Relaxed structures: P63/mmc TiSe(10-10) on R3m InSe(0001)

4 cells of TiSe(10-10) on 7 of InSe(0001), with [1-210] along [10-10]; the film is strained by +4.2% and +2.0% in the plane and −2.3% along its normal. The learned potential PET-MAD placed the film on the substrate, for up to three pairs of terminations. DFT then relaxed up to 6 Å on each side of the interface, with the rest of the substrate held and the rest of the film rigid, and the same atoms of each slab alone.

The interface (42 In, 74 Se and 32 Ti atoms), relaxed in r2SCAN+rVV10:
148
Lattice="0 6.9663 0 -14.077 -3.4832 0 0 0 50.4" pbc="T T F"
Se -14.072 -3.477 7.506
Se -12.061 0.006 7.506
Se -8.039 0.006 7.506
Se -4.017 0.006 7.506
Se -10.05 3.489 7.506
Se -6.028 3.489 7.506
Se -2.006 3.489 7.506
In -14.072 -1.155 8.779
In -10.05 -1.155 8.779
In -6.028 -1.155 8.779
In -12.061 2.328 8.779
In -8.039 2.328 8.779
In -4.017 2.328 8.779
In -2.006 5.812 8.779
In -10.055 -1.161 11.574
In -6.033 -1.161 11.574
In -12.066 2.322 11.574
In -8.044 2.322 11.574
In -4.022 2.322 11.574
In 0 2.322 11.574
In -2.011 5.805 11.574
Se -12.066 0 12.845
Se -8.044 0 12.845
Se -4.022 0 12.845
Se 0 0 12.845
Se -10.055 3.483 12.845
Se -6.033 3.483 12.845
Se -2.011 3.483 12.845
Se -10.055 -1.161 15.949
Se -6.033 -1.161 15.949
Se -12.066 2.322 15.949
Se -8.044 2.322 15.949
Se -4.022 2.322 15.949
Se 0 2.322 15.949
Se -2.011 5.805 15.949
In -12.066 -2.322 17.219
In -10.055 1.161 17.219
In -6.033 1.161 17.219
In -2.011 1.161 17.219
In -8.044 4.644 17.219
In -4.022 4.644 17.219
In 0 4.644 17.219
In -12.066 -2.322 20.007
In -10.055 1.161 20.007
In -6.033 1.161 20.007
In -2.011 1.161 20.007
In -8.044 4.644 20.007
In -4.022 4.644 20.007
In 0 4.644 20.007
Se -10.055 -1.161 21.277
Se -6.033 -1.161 21.277
Se -12.066 2.322 21.277
Se -8.044 2.322 21.277
Se -4.022 2.322 21.277
Se 0 2.322 21.277
Se -2.011 5.805 21.277
Se -12.066 -2.322 24.381
Se -10.055 1.161 24.381
Se -6.033 1.161 24.381
Se -2.011 1.161 24.381
Se -8.044 4.644 24.381
Se -4.022 4.644 24.381
Se 0 4.644 24.381
In -12.075 -0.01 25.633
In -8.038 0.008 25.645
In -4.037 -0.006 25.639
In -14.062 3.477 25.639
In -10.061 3.492 25.645
In -6.024 3.474 25.633
In -2.011 3.502 25.651
In -12.109 -0.049 28.413
In -8.03 0.011 28.432
In -4.083 -0.046 28.425
In -14.016 3.435 28.425
In -5.995 3.434 28.413
In -10.069 3.497 28.432
In -2.012 3.532 28.445
Se -2.01 1.145 29.523
Se -10.107 1.15 29.615
Se -7.993 4.632 29.623
Se -12.062 -2.331 29.788
Se -14.052 1.144 29.762
Se -6.039 1.153 29.787
Se -4.051 4.628 29.758
Se -9.077 -0.613 32.43
Se -9.068 2.87 32.431
Se -2.033 2.864 32.437
Se -2.037 6.359 32.425
Ti -10.659 -2.357 33.543
Ti -7.487 1.124 33.545
Ti -10.658 1.129 33.601
Ti -3.629 1.129 33.592
Ti -0.441 1.123 33.595
Ti -7.49 4.614 33.6
Ti -3.615 4.611 33.561
Ti -0.456 4.615 33.556
Se -12.591 -0.61 34.01
Se -5.556 -0.618 34.01
Se -12.589 2.866 34.008
Se -5.558 2.873 34.01
Se -9.041 1.127 35.437
Se -2.037 1.127 35.445
Se -9.106 4.61 35.437
Se -2.032 4.611 35.43
Ti -10.871 -0.58 36.105
Ti -7.277 -0.648 36.103
Ti -3.834 -0.617 36.095
Ti -10.87 2.834 36.105
Ti -7.277 2.902 36.109
Ti -3.835 2.872 36.09
Ti -0.236 2.865 36.098
Ti -0.234 6.354 36.09
Se -12.578 -2.356 37.1
Se -12.608 1.127 37.107
Se -5.566 1.127 37.099
Se -5.541 4.61 37.108
Se -9.072 -0.614 38.218
Se -9.072 2.869 38.218
Se -2.034 2.869 38.218
Se -2.034 6.352 38.218
Ti -10.793 -2.356 39.166
Ti -10.793 1.127 39.166
Ti -7.354 1.126 39.165
Ti -3.755 1.127 39.166
Ti -0.315 1.126 39.165
Ti -7.354 4.609 39.165
Ti -3.755 4.61 39.166
Ti -0.315 4.609 39.165
Se -12.592 -0.614 39.905
Se -5.554 -0.614 39.905
Se -12.592 2.869 39.905
Se -5.554 2.869 39.905
Se -9.077 1.132 41.302
Se -2.038 1.132 41.302
Se -9.077 4.616 41.302
Se -2.038 4.616 41.302
Ti -11.042 -0.608 41.768
Ti -7.108 -0.611 41.767
Ti -4.004 -0.608 41.768
Ti -11.042 2.875 41.768
Ti -7.108 2.872 41.767
Ti -4.004 2.875 41.768
Ti -0.069 2.872 41.767
Ti -0.069 6.355 41.767
Se -12.595 -2.353 43.001
Se -12.595 1.13 43.001
Se -5.557 1.13 43.001
Se -5.557 4.614 43.001

The strained slab of P63/mmc TiSe(10-10) alone (32 Se and 32 Ti atoms), relaxed in r2SCAN+rVV10:
64
Lattice="0 6.9663 0 -14.077 -3.4832 0 0 0 24" pbc="T T F"
Se -9.071 -0.619 6.683
Se -9.071 2.864 6.683
Se -2.032 2.864 6.683
Se -2.032 6.348 6.683
Ti -10.645 -2.361 7.886
Ti -10.645 1.123 7.886
Ti -7.497 1.123 7.886
Ti -3.606 1.123 7.886
Ti -0.458 1.123 7.886
Ti -7.497 4.607 7.886
Ti -3.606 4.606 7.886
Ti -0.458 4.607 7.886
Se -12.59 -0.619 8.304
Se -5.552 -0.619 8.304
Se -12.59 2.864 8.304
Se -5.552 2.864 8.304
Se -9.071 1.122 9.749
Se -2.032 1.122 9.749
Se -9.071 4.605 9.749
Se -2.032 4.605 9.749
Ti -10.871 -0.619 10.4
Ti -7.271 -0.621 10.399
Ti -3.832 -0.619 10.4
Ti -10.871 2.864 10.4
Ti -7.271 2.863 10.399
Ti -3.832 2.864 10.4
Ti -0.233 2.862 10.399
Ti -0.233 6.346 10.399
Se -12.59 -2.362 11.405
Se -12.59 1.122 11.405
Se -5.551 1.122 11.405
Se -5.551 4.605 11.405
Se -9.069 -0.619 12.522
Se -9.069 2.864 12.522
Se -2.031 2.864 12.522
Se -2.031 6.347 12.522
Ti -10.79 -2.361 13.47
Ti -10.79 1.122 13.47
Ti -7.351 1.121 13.469
Ti -3.752 1.122 13.47
Ti -0.312 1.121 13.469
Ti -7.351 4.604 13.469
Ti -3.752 4.605 13.47
Ti -0.312 4.604 13.469
Se -12.589 -0.62 14.209
Se -5.551 -0.619 14.209
Se -12.589 2.864 14.209
Se -5.551 2.864 14.209
Se -9.074 1.127 15.606
Se -2.035 1.127 15.606
Se -9.074 4.61 15.606
Se -2.035 4.61 15.606
Ti -11.039 -0.614 16.071
Ti -7.105 -0.617 16.071
Ti -4.001 -0.614 16.071
Ti -11.039 2.87 16.071
Ti -7.105 2.867 16.071
Ti -4.001 2.87 16.071
Ti -0.066 2.867 16.071
Ti -0.066 6.35 16.071
Se -12.592 -2.358 17.305
Se -12.592 1.125 17.305
Se -5.554 1.125 17.305
Se -5.554 4.608 17.305
